Computed properties of Ta2Ti3Ru7 (P3m1)

Ta2Ti3Ru7 was derived from Ti5Co7 (P-3m1; itself a constructed crystal) by replacing Co by Ru, then replacing 40% of the Ti by Ta in an ordered pattern.

We optimised the atoms and lattice with plane-wave r2SCAN in VASP, keeping the symmetry. For comparison we relaxed it with PBEsol (VASP) and the machine-learned potential PET-OMat-S.

Computing times, on virtual CPUs of a shared Intel Xeon server
Method | k-points | One run
r2SCAN (VASP) | 7×7×4 | not given
r2SCAN (GPAW) | 7×7×4 | 16 min on 8 CPUs
PBEsol (VASP) | 7×7×4 | not given
MS0 (VASP) | 7×7×4 | not given
PET-OMat-S | n/a | under 1 s on 1 CPU
One run is the wall time to compute the 12-atom cell from scratch, at fixed geometry with those k-points, plus any analysis of its bands, orbitals and charges, which differs between methods.

A machine-learned potential finds that this structure, once disturbed, distorts and gains at least 12 meV per atom. The density of states is a broadened average over interpolated bands, and can be 20% or more from the value at the Fermi level itself.

The crystal is trigonal, P3m1 (No. 156), with a = 5.166 Å, c = 7.976 Å. Its sites are Ti 1a (0, 0, 0.997), 1c (2/3, 1/3, 0.927), 1b (1/3, 2/3, 0.458); Ta 1b (1/3, 2/3, 0.075), 1c (2/3, 1/3, 0.549); Ru 1a (0, 0, 0.498), 3d (0.1736, 0.3473, 0.753), 3d (0.3458, 0.1729, 0.246).

Formation energy (eV/atom): r2SCAN gives −0.257, PBEsol gives −0.215, PET-OMat-S gives −0.222
Volume per atom (Å³): r2SCAN gives 15.36, PBEsol gives 15.06, PET-OMat-S gives 15.56
Bulk modulus (GPa): PET-OMat-S gives 220
Density of states within 0.4 eV of E_F (states/eV per atom): r2SCAN gives 1.04, PBEsol gives 1.09

It has no band gap in r2SCAN, and the states at the Fermi level are mainly Ru d and Ti d.

At 0 K, PET-OMat-S finds it unstable, with imaginary vibration at the zone centre (down to 67i cm⁻¹).